Relaxed surfaces of MgNi4As2 (P42/mnm)

Miller indices refer to the conventional cell with roughly a = 7.1 Å, c = 3.7 Å. A slab's termination, or an adsorbate's site, needn't be the most stable one. Unless it was free, the lattice is the bulk crystal's, which may come from another functional.

A (221) slab (32 As, 16 Mg and 64 Ni atoms), relaxed in RPBE with the first 50 atoms held:
112
Lattice="10.4149 0 0 0.2325 17.9029 0 0 0 22.7902" pbc="T T F"
Ni 10.045 1.304 9.967
Ni 6.255 7.967 9.967
Ni 4.953 10.255 9.967
Ni 1.164 16.918 9.967
As 5.149 0.238 10.336
Ni 7.469 0.769 10.313
As 2.836 4.304 10.336
Ni 4.479 6.027 10.313
Mg 1.447 6.747 10.336
As 10.473 9.189 10.336
Ni 2.378 9.721 10.313
As 8.16 13.256 10.336
Ni 9.803 14.978 10.313
Mg 6.771 15.698 10.336
Ni 0.516 3.772 10.36
Ni 8.83 7.467 10.36
Ni 5.84 12.724 10.36
Ni 3.739 16.418 10.36
Ni 8.356 3.238 10.706
Ni 7.055 5.526 10.706
Ni 3.265 12.19 10.706
Ni 1.963 14.478 10.706
As 9.375 5.332 11.201
As 4.284 14.283 11.201
Mg 5.324 3.028 11.395
Mg 0.233 11.979 11.395
As 1.273 0.724 11.589
As 6.596 9.675 11.589
Ni 3.593 0.529 12.084
Ni 2.292 2.817 12.084
Ni 8.917 9.481 12.084
Ni 7.615 11.769 12.084
Ni 10.131 2.283 12.43
Ni 7.141 7.541 12.43
Ni 5.04 11.235 12.43
Ni 2.05 16.492 12.43
Ni 6.168 0.029 12.478
As 7.811 1.752 12.454
Ni 3.178 5.286 12.478
As 5.498 5.818 12.454
Mg 4.109 8.261 12.454
Ni 1.077 8.981 12.478
As 2.72 10.703 12.454
Ni 8.502 14.238 12.478
As 0.407 14.77 12.454
Mg 9.433 17.212 12.454
Ni 0.603 4.752 12.824
Ni 9.716 7.04 12.824
Ni 5.927 13.704 12.824
Ni 4.625 15.992 12.824
As 1.336 6.667 7.136
As 6.762 15.7 7.129
Mg 0.262 17.875 7.46
Ni 8.917 15.376 8.022
Ni 7.591 17.706 8.025
As 0.195 2.741 8.061
Ni 3.425 6.321 8.125
As 7.796 7.64 8.147
Ni 2.089 8.665 8.117
As 5.499 11.777 8.144
As 2.753 16.664 8.068
Ni 1.65 4.591 8.242
Ni 8.332 2.17 8.349
Ni 10.13 7.951 8.272
Ni 7.003 13.659 8.281
Ni 1.047 15.017 8.343
Ni 5.135 16.985 8.258
Mg 9.366 5.28 8.398
Ni 6.08 6.027 8.385
Ni 3.212 11.107 8.383
Mg 4.283 14.312 8.394
Ni 5.745 1.742 8.705
Ni 4.425 4.006 8.72
Ni 0.618 10.713 8.725
Ni 9.76 13.001 8.706
As 6.766 3.845 8.818
As 1.678 12.808 8.822
Mg 8.088 10.54 9.131
Mg 2.81 1.583 9.155
As 4.078 8.25 9.171
As 9.243 17.103 9.543
As 6.96 15.807 13.248
As 1.478 6.757 13.619
Mg 2.746 13.424 13.635
Mg 7.883 4.467 13.66
As 3.878 2.199 13.968
As 9.205 11.162 13.972
Ni 6.211 2.006 14.085
Ni 4.938 4.294 14.065
Ni 1.131 11.001 14.07
Ni 10.226 13.265 14.085
Mg 1.273 0.695 14.396
Ni 2.344 3.9 14.408
Ni 9.892 8.981 14.405
Mg 6.605 9.727 14.392
Ni 7.639 12.837 14.442
Ni 4.742 17.893 14.447
Ni 8.969 1.348 14.509
Ni 5.841 7.056 14.518
Ni 3.906 10.417 14.548
Ni 0.654 15.925 14.532
As 0.057 3.23 14.646
As 8.175 7.367 14.643
Ni 3.467 6.342 14.673
Ni 2.131 8.686 14.666
As 5.362 12.267 14.729
As 3.036 16.246 14.722
Ni 8.612 15.204 14.766
Ni 7.287 17.534 14.769
Mg 5.527 15.035 15.33
As 4.221 8.34 15.655
As 9.442 17.211 15.661

A (221) slab (32 As, 16 Mg and 64 Ni atoms), relaxed in RPBE with the first 63 atoms held:
112
Lattice="10.4149 0 0 0.2325 17.9029 0 0 0 22.7902" pbc="T T F"
As 1.336 6.667 5.886
As 6.762 15.7 5.879
Mg 0.262 17.875 6.21
As 0.195 2.741 6.811
Ni 8.917 15.376 6.772
As 2.753 16.664 6.818
Ni 7.591 17.706 6.775
Ni 3.425 6.321 6.875
As 7.796 7.64 6.897
Ni 2.089 8.665 6.867
As 5.499 11.777 6.894
Ni 1.65 4.591 6.992
Ni 10.13 7.951 7.022
Ni 7.003 13.659 7.031
Ni 5.135 16.985 7.008
Ni 8.332 2.17 7.099
Mg 9.366 5.28 7.148
Ni 6.08 6.027 7.135
Ni 3.212 11.107 7.133
Mg 4.283 14.312 7.144
Ni 1.047 15.017 7.093
Ni 5.745 1.742 7.455
Ni 4.425 4.006 7.47
Ni 0.618 10.713 7.475
Ni 9.76 13.001 7.456
As 6.766 3.845 7.568
As 1.678 12.808 7.572
Mg 2.81 1.583 7.905
As 4.078 8.25 7.921
Mg 8.088 10.54 7.881
As 9.243 17.103 8.293
Ni 10.045 1.304 8.717
Ni 6.255 7.967 8.717
Ni 4.953 10.255 8.717
Ni 1.164 16.918 8.717
As 5.149 0.238 9.086
Ni 7.469 0.769 9.063
Ni 0.516 3.772 9.11
As 2.836 4.304 9.086
Ni 4.479 6.027 9.063
Mg 1.447 6.747 9.086
Ni 8.83 7.467 9.11
As 10.473 9.189 9.086
Ni 2.378 9.721 9.063
Ni 5.84 12.724 9.11
As 8.16 13.256 9.086
Ni 9.803 14.978 9.063
Mg 6.771 15.698 9.086
Ni 3.739 16.418 9.11
Ni 8.356 3.238 9.456
Ni 7.055 5.526 9.456
Ni 3.265 12.19 9.456
Ni 1.963 14.478 9.456
As 9.375 5.332 9.951
As 4.284 14.283 9.951
Mg 5.324 3.028 10.145
Mg 0.233 11.979 10.145
As 1.273 0.724 10.339
As 6.596 9.675 10.339
Ni 3.593 0.529 10.834
Ni 2.292 2.817 10.834
Ni 8.917 9.481 10.834
Ni 7.615 11.769 10.834
Ni 10.153 2.322 11.139
Ni 3.033 5.374 11.138
Ni 7.219 7.529 11.1
Ni 1.09 8.81 11.131
Ni 5.061 11.32 11.135
Ni 6.139 0.037 11.159
As 7.835 1.773 11.225
As 5.492 5.86 11.217
Mg 3.895 8.144 11.189
As 2.751 10.681 11.2
Ni 8.489 14.217 11.155
As 0.44 14.779 11.215
Ni 2.108 16.479 11.166
Mg 9.437 17.203 11.377
Ni 0.527 4.691 11.581
Ni 9.657 7.013 11.569
Ni 5.903 13.676 11.558
Ni 4.566 15.985 11.567
As 6.93 15.797 11.95
Mg 7.859 4.487 12.378
As 1.395 6.697 12.439
Mg 2.747 13.393 12.388
As 3.853 2.193 12.725
Ni 4.874 4.291 12.737
Ni 1.107 10.951 12.747
As 9.193 11.146 12.719
Ni 6.182 2.006 12.796
Ni 10.21 13.245 12.793
Ni 2.323 3.915 13.128
Ni 9.903 8.961 13.118
Mg 6.581 9.76 13.122
Mg 1.301 0.688 13.152
Ni 5.825 7.144 13.204
Ni 7.632 12.837 13.17
Ni 4.741 17.887 13.179
Ni 9.009 1.332 13.258
Ni 3.908 10.419 13.264
Ni 0.672 15.936 13.288
As 0.052 3.205 13.417
Ni 3.462 6.35 13.371
As 8.143 7.399 13.388
Ni 2.113 8.673 13.371
Ni 8.619 15.21 13.442
Ni 7.303 17.539 13.448
As 5.35 12.274 13.495
As 3.043 16.233 13.5
Mg 5.541 15.036 14.061
As 4.193 8.349 14.388
As 9.428 17.191 14.434

A (221) slab with H added as an adsorbate (32 As, 1 H, 16 Mg and 64 Ni atoms), relaxed in RPBE with the first 63 atoms held:
113
Lattice="10.4149 0 0 0.2325 17.9029 0 0 0 22.7902" pbc="T T F"
As 1.336 6.667 5.886
As 6.762 15.7 5.879
Mg 0.262 17.875 6.21
As 0.195 2.741 6.811
Ni 8.917 15.376 6.772
As 2.753 16.664 6.818
Ni 7.591 17.706 6.775
Ni 3.425 6.321 6.875
As 7.796 7.64 6.897
Ni 2.089 8.665 6.867
As 5.499 11.777 6.894
Ni 1.65 4.591 6.992
Ni 10.13 7.951 7.022
Ni 7.003 13.659 7.031
Ni 5.135 16.985 7.008
Ni 8.332 2.17 7.099
Mg 9.366 5.28 7.148
Ni 6.08 6.027 7.135
Ni 3.212 11.107 7.133
Mg 4.283 14.312 7.144
Ni 1.047 15.017 7.093
Ni 5.745 1.742 7.455
Ni 4.425 4.006 7.47
Ni 0.618 10.713 7.475
Ni 9.76 13.001 7.456
As 6.766 3.845 7.568
As 1.678 12.808 7.572
Mg 2.81 1.583 7.905
As 4.078 8.25 7.921
Mg 8.088 10.54 7.881
As 9.243 17.103 8.293
Ni 10.045 1.304 8.717
Ni 6.255 7.967 8.717
Ni 4.953 10.255 8.717
Ni 1.164 16.918 8.717
As 5.149 0.238 9.086
Ni 7.469 0.769 9.063
Ni 0.516 3.772 9.11
As 2.836 4.304 9.086
Ni 4.479 6.027 9.063
Mg 1.447 6.747 9.086
Ni 8.83 7.467 9.11
As 10.473 9.189 9.086
Ni 2.378 9.721 9.063
Ni 5.84 12.724 9.11
As 8.16 13.256 9.086
Ni 9.803 14.978 9.063
Mg 6.771 15.698 9.086
Ni 3.739 16.418 9.11
Ni 8.356 3.238 9.456
Ni 7.055 5.526 9.456
Ni 3.265 12.19 9.456
Ni 1.963 14.478 9.456
As 9.375 5.332 9.951
As 4.284 14.283 9.951
Mg 5.324 3.028 10.145
Mg 0.233 11.979 10.145
As 1.273 0.724 10.339
As 6.596 9.675 10.339
Ni 3.593 0.529 10.834
Ni 2.292 2.817 10.834
Ni 8.917 9.481 10.834
Ni 7.615 11.769 10.834
Ni 10.153 2.324 11.137
Ni 7.219 7.527 11.098
Ni 1.085 8.808 11.131
Ni 5.059 11.321 11.134
Ni 6.125 0.087 11.179
As 7.849 1.749 11.228
Ni 3.075 5.343 11.157
As 5.478 5.877 11.222
Mg 3.894 8.155 11.183
As 2.746 10.684 11.199
Ni 8.482 14.224 11.153
As 0.44 14.773 11.214
Ni 2.106 16.479 11.169
Mg 9.448 17.192 11.375
Ni 0.526 4.689 11.584
Ni 9.652 7.005 11.58
Ni 5.907 13.682 11.554
Ni 4.562 15.985 11.566
As 6.925 15.819 11.941
Mg 7.95 4.53 12.338
As 1.404 6.694 12.426
Mg 2.743 13.391 12.397
As 3.833 2.183 12.724
Ni 1.104 10.952 12.749
As 9.192 11.149 12.717
Ni 6.19 2.047 12.846
Ni 4.915 4.284 12.802
Ni 10.202 13.251 12.798
Ni 2.33 3.918 13.126
Ni 9.899 8.964 13.12
Mg 6.582 9.787 13.123
Mg 1.309 0.666 13.156
Ni 5.812 7.196 13.192
Ni 7.625 12.835 13.171
Ni 4.736 17.887 13.177
Ni 9.052 1.302 13.254
Ni 3.896 10.431 13.266
Ni 0.672 15.919 13.294
As 0.067 3.191 13.422
H 6.336 3.618 13.361
Ni 3.469 6.362 13.372
As 8.133 7.413 13.392
Ni 2.104 8.674 13.369
Ni 8.604 15.208 13.441
Ni 7.316 17.552 13.442
As 5.34 12.285 13.494
As 3.046 16.222 13.508
Mg 5.558 15.042 14.059
As 4.179 8.366 14.401
As 9.427 17.173 14.446

A (221) slab with CH3 added as an adsorbate (32 As, 1 C, 3 H, 16 Mg and 64 Ni atoms), relaxed in RPBE with the first 63 atoms held:
116
Lattice="10.4149 0 0 0.2325 17.9029 0 0 0 22.7902" pbc="T T F"
As 1.336 6.667 5.886
As 6.762 15.7 5.879
Mg 0.262 17.875 6.21
As 0.195 2.741 6.811
Ni 8.917 15.376 6.772
As 2.753 16.664 6.818
Ni 7.591 17.706 6.775
Ni 3.425 6.321 6.875
As 7.796 7.64 6.897
Ni 2.089 8.665 6.867
As 5.499 11.777 6.894
Ni 1.65 4.591 6.992
Ni 10.13 7.951 7.022
Ni 7.003 13.659 7.031
Ni 5.135 16.985 7.008
Ni 8.332 2.17 7.099
Mg 9.366 5.28 7.148
Ni 6.08 6.027 7.135
Ni 3.212 11.107 7.133
Mg 4.283 14.312 7.144
Ni 1.047 15.017 7.093
Ni 5.745 1.742 7.455
Ni 4.425 4.006 7.47
Ni 0.618 10.713 7.475
Ni 9.76 13.001 7.456
As 6.766 3.845 7.568
As 1.678 12.808 7.572
Mg 2.81 1.583 7.905
As 4.078 8.25 7.921
Mg 8.088 10.54 7.881
As 9.243 17.103 8.293
Ni 10.045 1.304 8.717
Ni 6.255 7.967 8.717
Ni 4.953 10.255 8.717
Ni 1.164 16.918 8.717
As 5.149 0.238 9.086
Ni 7.469 0.769 9.063
Ni 0.516 3.772 9.11
As 2.836 4.304 9.086
Ni 4.479 6.027 9.063
Mg 1.447 6.747 9.086
Ni 8.83 7.467 9.11
As 10.473 9.189 9.086
Ni 2.378 9.721 9.063
Ni 5.84 12.724 9.11
As 8.16 13.256 9.086
Ni 9.803 14.978 9.063
Mg 6.771 15.698 9.086
Ni 3.739 16.418 9.11
Ni 8.356 3.238 9.456
Ni 7.055 5.526 9.456
Ni 3.265 12.19 9.456
Ni 1.963 14.478 9.456
As 9.375 5.332 9.951
As 4.284 14.283 9.951
Mg 5.324 3.028 10.145
Mg 0.233 11.979 10.145
As 1.273 0.724 10.339
As 6.596 9.675 10.339
Ni 3.593 0.529 10.834
Ni 2.292 2.817 10.834
Ni 8.917 9.481 10.834
Ni 7.615 11.769 10.834
Ni 10.151 2.325 11.123
Ni 7.203 7.521 11.09
Ni 1.085 8.824 11.123
Ni 5.059 11.328 11.129
Ni 6.135 0.045 11.159
As 7.845 1.763 11.225
Ni 3.04 5.404 11.159
As 5.493 5.815 11.236
Mg 3.919 8.132 11.18
As 2.753 10.678 11.195
Ni 8.491 14.221 11.155
As 0.443 14.774 11.214
Ni 2.107 16.482 11.173
Mg 9.447 17.198 11.373
Ni 0.564 4.694 11.576
Ni 9.649 7.013 11.566
Ni 5.915 13.683 11.551
Ni 4.567 15.99 11.57
As 6.933 15.807 11.945
Mg 7.876 4.483 12.363
As 1.399 6.722 12.424
Mg 2.751 13.396 12.404
As 3.877 2.201 12.616
As 9.202 11.143 12.714
Ni 6.182 2.033 12.779
Ni 1.121 10.957 12.755
Ni 10.21 13.248 12.796
Ni 4.876 4.367 12.918
Mg 1.316 0.676 13.147
Ni 9.914 8.959 13.115
Mg 6.566 9.813 13.115
Ni 9.039 1.324 13.249
Ni 2.364 3.933 13.232
Ni 5.793 7.2 13.178
Ni 7.638 12.83 13.169
Ni 4.734 17.898 13.176
Ni 2.156 8.691 13.333
Ni 3.871 10.522 13.278
Ni 0.671 15.925 13.29
As 0.073 3.203 13.381
As 8.126 7.42 13.365
Ni 8.609 15.212 13.447
Ni 7.309 17.555 13.441
Ni 3.419 6.357 13.521
As 5.351 12.327 13.512
As 3.045 16.237 13.509
Mg 5.554 15.066 14.07
As 4.215 8.456 14.379
As 9.43 17.187 14.433
C 3.676 4.66 14.784
H 2.914 3.917 15.139
H 4.657 4.227 15.066
H 3.522 5.552 15.428

A (221) slab with CH3 added as an adsorbate (32 As, 1 C, 3 H, 16 Mg and 64 Ni atoms), relaxed in RPBE with the first 63 atoms held:
116
Lattice="10.4149 0 0 0.2325 17.9029 0 0 0 22.7902" pbc="T T F"
As 1.336 6.667 5.886
As 6.762 15.7 5.879
Mg 0.262 17.875 6.21
As 0.195 2.741 6.811
Ni 8.917 15.376 6.772
As 2.753 16.664 6.818
Ni 7.591 17.706 6.775
Ni 3.425 6.321 6.875
As 7.796 7.64 6.897
Ni 2.089 8.665 6.867
As 5.499 11.777 6.894
Ni 1.65 4.591 6.992
Ni 10.13 7.951 7.022
Ni 7.003 13.659 7.031
Ni 5.135 16.985 7.008
Ni 8.332 2.17 7.099
Mg 9.366 5.28 7.148
Ni 6.08 6.027 7.135
Ni 3.212 11.107 7.133
Mg 4.283 14.312 7.144
Ni 1.047 15.017 7.093
Ni 5.745 1.742 7.455
Ni 4.425 4.006 7.47
Ni 0.618 10.713 7.475
Ni 9.76 13.001 7.456
As 6.766 3.845 7.568
As 1.678 12.808 7.572
Mg 2.81 1.583 7.905
As 4.078 8.25 7.921
Mg 8.088 10.54 7.881
As 9.243 17.103 8.293
Ni 10.045 1.304 8.717
Ni 6.255 7.967 8.717
Ni 4.953 10.255 8.717
Ni 1.164 16.918 8.717
As 5.149 0.238 9.086
Ni 7.469 0.769 9.063
Ni 0.516 3.772 9.11
As 2.836 4.304 9.086
Ni 4.479 6.027 9.063
Mg 1.447 6.747 9.086
Ni 8.83 7.467 9.11
As 10.473 9.189 9.086
Ni 2.378 9.721 9.063
Ni 5.84 12.724 9.11
As 8.16 13.256 9.086
Ni 9.803 14.978 9.063
Mg 6.771 15.698 9.086
Ni 3.739 16.418 9.11
Ni 8.356 3.238 9.456
Ni 7.055 5.526 9.456
Ni 3.265 12.19 9.456
Ni 1.963 14.478 9.456
As 9.375 5.332 9.951
As 4.284 14.283 9.951
Mg 5.324 3.028 10.145
Mg 0.233 11.979 10.145
As 1.273 0.724 10.339
As 6.596 9.675 10.339
Ni 3.593 0.529 10.834
Ni 2.292 2.817 10.834
Ni 8.917 9.481 10.834
Ni 7.615 11.769 10.834
Ni 10.152 2.326 11.144
Ni 3.03 5.379 11.135
Ni 7.217 7.526 11.104
Ni 5.058 11.321 11.122
Ni 6.151 0.017 11.153
As 7.83 1.78 11.215
As 5.493 5.849 11.211
Mg 3.92 8.148 11.184
Ni 1.068 8.906 11.166
As 2.747 10.663 11.228
Ni 8.569 14.145 11.193
As 0.438 14.798 11.239
Ni 2.125 16.477 11.158
Mg 9.444 17.234 11.369
Ni 0.534 4.7 11.576
Ni 9.664 7.024 11.556
Ni 5.903 13.67 11.555
Ni 4.589 15.987 11.562
As 6.971 15.769 11.935
Mg 2.773 13.394 12.314
Mg 7.863 4.489 12.399
As 1.401 6.718 12.422
As 3.862 2.198 12.715
Ni 4.875 4.296 12.749
As 9.185 11.147 12.682
Ni 6.19 1.996 12.797
Ni 1.146 11.021 12.885
Ni 10.302 13.239 12.908
Mg 1.301 0.749 13.148
Ni 2.319 3.903 13.131
Ni 9.885 8.968 13.117
Mg 6.638 9.72 13.124
Ni 5.843 7.089 13.218
Ni 4.016 10.33 13.234
Ni 7.641 12.845 13.163
Ni 4.762 17.895 13.175
Ni 8.974 1.37 13.263
Ni 0.679 16.056 13.267
As 10.449 3.237 13.421
Ni 3.458 6.334 13.371
As 8.161 7.37 13.392
Ni 2.154 8.671 13.362
Ni 8.666 15.239 13.431
Ni 7.303 17.525 13.44
As 5.382 12.239 13.488
As 3.053 16.275 13.49
Mg 5.536 15.031 14.028
C 1.304 12.571 14.334
As 4.215 8.3 14.416
As 9.422 17.233 14.447
H 2.245 13.096 14.583
H 1.36 11.592 14.864
H 0.501 13.132 14.867
